Relaxed structures: Fm-3m HfC(100) on Fm-3m Au(111)

10 cells of HfC(100) on 15 of Au(111), with [021] along [3-41]; the film is strained by +3.1% and −0.8% in the plane and −0.2% along its normal. The learned potential PET-MAD placed the film on the substrate, for up to three pairs of terminations. DFT then relaxed up to 6 Å on each side of the interface, with the rest of the substrate held and the rest of the film rigid, and the same atoms of each slab alone.

The interface (75 Au, 50 C and 50 Hf atoms), relaxed in r2SCAN+rVV10:
175
Lattice="-2.9074 10.0714 0 -10.1757 -2.5178 0 0 0 34.56" pbc="T T F"
Au -10.174 -0.842 6.693
Au -7.267 -0.842 6.693
Au -4.359 -0.842 6.693
Au -8.721 1.676 6.693
Au -5.813 1.676 6.693
Au -2.906 1.676 6.693
Au -10.174 4.194 6.693
Au -7.267 4.194 6.693
Au -4.359 4.194 6.693
Au -1.452 4.194 6.693
Au -11.628 6.712 6.693
Au -8.721 6.711 6.693
Au -5.813 6.711 6.693
Au -2.906 6.711 6.693
Au -4.359 9.229 6.693
Au -8.722 -0.004 9.121
Au -5.814 -0.004 9.121
Au -2.907 -0.004 9.121
Au -10.176 2.514 9.121
Au -7.268 2.514 9.121
Au -4.361 2.514 9.121
Au -1.454 2.514 9.121
Au -11.629 5.032 9.121
Au -8.722 5.032 9.121
Au -5.814 5.032 9.121
Au -2.907 5.032 9.121
Au -10.176 7.55 9.121
Au -7.268 7.55 9.121
Au -4.361 7.55 9.121
Au -2.907 10.067 9.121
Au -8.722 -1.679 11.492
Au -10.176 0.839 11.492
Au -7.268 0.839 11.492
Au -4.361 0.839 11.492
Au -1.454 0.839 11.492
Au -11.629 3.357 11.492
Au -8.722 3.357 11.492
Au -5.815 3.357 11.492
Au -2.907 3.357 11.492
Au -10.176 5.875 11.492
Au -7.268 5.875 11.492
Au -4.361 5.875 11.492
Au -8.722 8.393 11.492
Au -5.815 8.393 11.492
Au -2.907 8.393 11.492
Au -2.873 1.74 13.73
Au -4.366 4.262 13.696
Au -4.278 9.236 13.709
Au -7.354 -0.889 13.819
Au -5.891 1.561 13.83
Au -2.725 6.673 13.751
Au -5.895 6.764 13.793
Au -4.519 -0.928 13.899
Au -7.28 4.138 13.911
Au -1.306 4.135 13.924
Au -8.755 6.633 13.864
Au -10.199 -0.902 14.127
Au -8.678 1.66 14.06
Au -10.091 4.151 14.141
Au -11.623 6.647 14.139
Au -2.853 0.016 15.861
Au -4.471 2.615 15.903
Au -4.16 7.524 15.897
Au -2.925 4.977 16.06
Au -5.689 5.146 16.092
Au -9.971 7.718 16.221
Au -8.572 -0.178 16.348
Au -5.636 0.221 16.484
Au -10.11 2.079 16.509
Au -1.765 2.428 16.492
Au -7.32 2.896 16.496
Au -11.478 4.687 16.53
Au -8.64 5.417 16.456
Au -6.877 7.693 16.488
Au -2.967 9.94 16.507
C -7.969 -1.181 18.695
Hf -2.873 0.068 18.697
C -5.214 0.557 18.689
C -9.866 1.605 18.716
C -2.417 2.333 18.679
Hf -4.776 2.86 18.707
C -7.084 3.309 18.706
C -11.739 4.371 18.712
Hf -1.995 4.596 18.741
C -4.326 5.101 18.693
Hf -6.656 5.606 18.742
C -8.964 6.08 18.697
Hf -11.29 6.626 18.739
Hf -3.872 7.345 18.704
C -6.236 7.866 18.683
C -3.43 9.643 18.682
Hf -10.258 -0.686 18.758
Hf -7.517 1.065 18.759
Hf -9.412 3.838 18.763
Hf -8.559 8.374 18.751
C -2.869 0.065 20.936
C -4.756 2.834 20.946
C -3.891 7.369 20.944
Hf -7.958 -1.192 21.015
C -10.283 -0.689 20.971
Hf -5.194 0.57 20.988
C -7.52 1.071 20.976
Hf -9.852 1.58 21.003
Hf -2.434 2.33 20.986
Hf -7.084 3.336 20.998
C -9.411 3.843 20.977
Hf -11.739 4.352 20.992
C -2.002 4.598 20.965
Hf -4.324 5.101 21
C -6.647 5.604 20.966
Hf -8.973 6.105 21.004
C -11.299 6.616 20.964
Hf -6.214 7.871 20.986
C -8.542 8.373 20.97
Hf -3.452 9.632 20.982
C -7.957 -1.192 23.28
Hf -10.284 -0.69 23.281
Hf -2.87 0.065 23.281
C -5.195 0.57 23.28
Hf -7.522 1.072 23.281
C -9.847 1.577 23.28
C -2.433 2.333 23.28
Hf -4.76 2.835 23.281
C -7.085 3.34 23.28
Hf -9.412 3.842 23.281
C -11.737 4.347 23.28
Hf -1.998 4.597 23.281
C -4.323 5.102 23.28
Hf -6.65 5.604 23.281
C -8.975 6.109 23.28
Hf -11.302 6.612 23.281
Hf -3.888 7.367 23.281
C -6.213 7.872 23.28
Hf -8.54 8.374 23.281
C -3.451 9.634 23.28
Hf -7.956 -1.194 25.553
C -10.285 -0.691 25.603
C -2.872 0.065 25.603
Hf -5.194 0.568 25.553
C -7.523 1.072 25.603
Hf -9.846 1.576 25.553
Hf -2.432 2.331 25.553
C -4.761 2.834 25.603
Hf -7.084 3.338 25.553
C -9.413 3.841 25.603
Hf -11.736 4.345 25.553
C -1.999 4.597 25.603
Hf -4.322 5.101 25.553
C -6.651 5.604 25.603
Hf -8.974 6.108 25.553
C -11.303 6.611 25.603
C -3.889 7.366 25.603
Hf -6.212 7.87 25.553
C -8.541 8.373 25.603
Hf -3.45 9.633 25.553
Hf -10.284 -0.69 27.8
Hf -2.87 0.065 27.8
Hf -7.522 1.072 27.8
Hf -4.76 2.834 27.8
Hf -9.412 3.842 27.8
Hf -1.998 4.597 27.8
Hf -6.65 5.604 27.8
Hf -11.302 6.611 27.8
Hf -3.888 7.367 27.8
Hf -8.54 8.374 27.8
C -7.958 -1.195 27.875
C -5.196 0.567 27.875
C -9.848 1.574 27.875
C -2.434 2.33 27.875
C -7.086 3.337 27.875
C -11.738 4.344 27.875
C -4.324 5.099 27.875
C -8.976 6.107 27.875
C -6.213 7.869 27.875
C -3.451 9.632 27.875

The strained slab of Fm-3m HfC(100) alone (50 C and 50 Hf atoms), relaxed in r2SCAN+rVV10:
100
Lattice="-2.9074 10.0714 0 -10.1757 -2.5178 0 0 0 22.4" pbc="T T F"
C -7.959 -1.196 6.599
C -5.197 0.566 6.599
C -9.848 1.573 6.599
C -2.434 2.329 6.599
C -7.086 3.336 6.599
C -11.738 4.343 6.599
C -4.324 5.098 6.599
C -8.976 6.105 6.599
C -6.214 7.868 6.599
C -3.452 9.63 6.599
Hf -10.284 -0.692 6.67
Hf -2.87 0.063 6.67
Hf -7.522 1.07 6.67
Hf -4.76 2.833 6.67
Hf -9.412 3.84 6.67
Hf -1.998 4.595 6.67
Hf -6.65 5.602 6.67
Hf -11.302 6.609 6.67
Hf -3.888 7.365 6.67
Hf -8.54 8.372 6.67
Hf -7.958 -1.196 8.908
C -10.284 -0.693 8.88
C -2.87 0.063 8.88
Hf -5.196 0.567 8.908
C -7.522 1.07 8.88
Hf -9.848 1.574 8.908
Hf -2.434 2.329 8.908
C -4.76 2.833 8.88
Hf -7.086 3.336 8.908
C -9.412 3.84 8.88
Hf -11.738 4.343 8.908
C -1.998 4.595 8.88
Hf -4.324 5.099 8.908
C -6.65 5.602 8.88
Hf -8.976 6.106 8.908
C -11.302 6.609 8.88
C -3.888 7.365 8.88
Hf -6.214 7.868 8.908
C -8.54 8.372 8.88
Hf -3.452 9.631 8.908
C -7.958 -1.195 11.2
Hf -10.284 -0.693 11.201
Hf -2.871 0.062 11.201
C -5.196 0.567 11.2
Hf -7.522 1.069 11.201
C -9.847 1.574 11.2
C -2.434 2.33 11.2
Hf -4.76 2.832 11.201
C -7.085 3.337 11.2
Hf -9.412 3.839 11.201
C -11.737 4.344 11.2
Hf -1.998 4.595 11.201
C -4.323 5.099 11.2
Hf -6.65 5.602 11.201
C -8.975 6.106 11.2
Hf -11.302 6.609 11.201
Hf -3.888 7.364 11.201
C -6.213 7.869 11.2
Hf -8.54 8.371 11.201
C -3.451 9.631 11.2
Hf -7.956 -1.197 13.473
C -10.286 -0.694 13.523
C -2.872 0.062 13.523
Hf -5.194 0.566 13.473
C -7.524 1.069 13.523
Hf -9.846 1.573 13.473
Hf -2.432 2.328 13.473
C -4.762 2.831 13.523
Hf -7.084 3.335 13.473
C -9.413 3.838 13.523
Hf -11.736 4.343 13.473
C -2 4.594 13.523
Hf -4.322 5.098 13.473
C -6.651 5.601 13.523
Hf -8.974 6.105 13.473
C -11.303 6.608 13.523
C -3.889 7.364 13.523
Hf -6.212 7.867 13.473
C -8.541 8.371 13.523
Hf -3.45 9.63 13.473
Hf -10.285 -0.693 15.72
Hf -2.871 0.062 15.72
Hf -7.522 1.069 15.72
Hf -4.761 2.832 15.72
Hf -9.412 3.839 15.72
Hf -1.999 4.594 15.72
Hf -6.65 5.601 15.72
Hf -11.302 6.608 15.72
Hf -3.888 7.364 15.72
Hf -8.54 8.371 15.72
C -7.958 -1.198 15.794
C -5.196 0.565 15.794
C -9.848 1.572 15.794
C -2.434 2.327 15.794
C -7.086 3.334 15.794
C -11.738 4.341 15.794
C -4.324 5.097 15.794
C -8.976 6.104 15.794
C -6.214 7.866 15.794
C -3.452 9.629 15.794
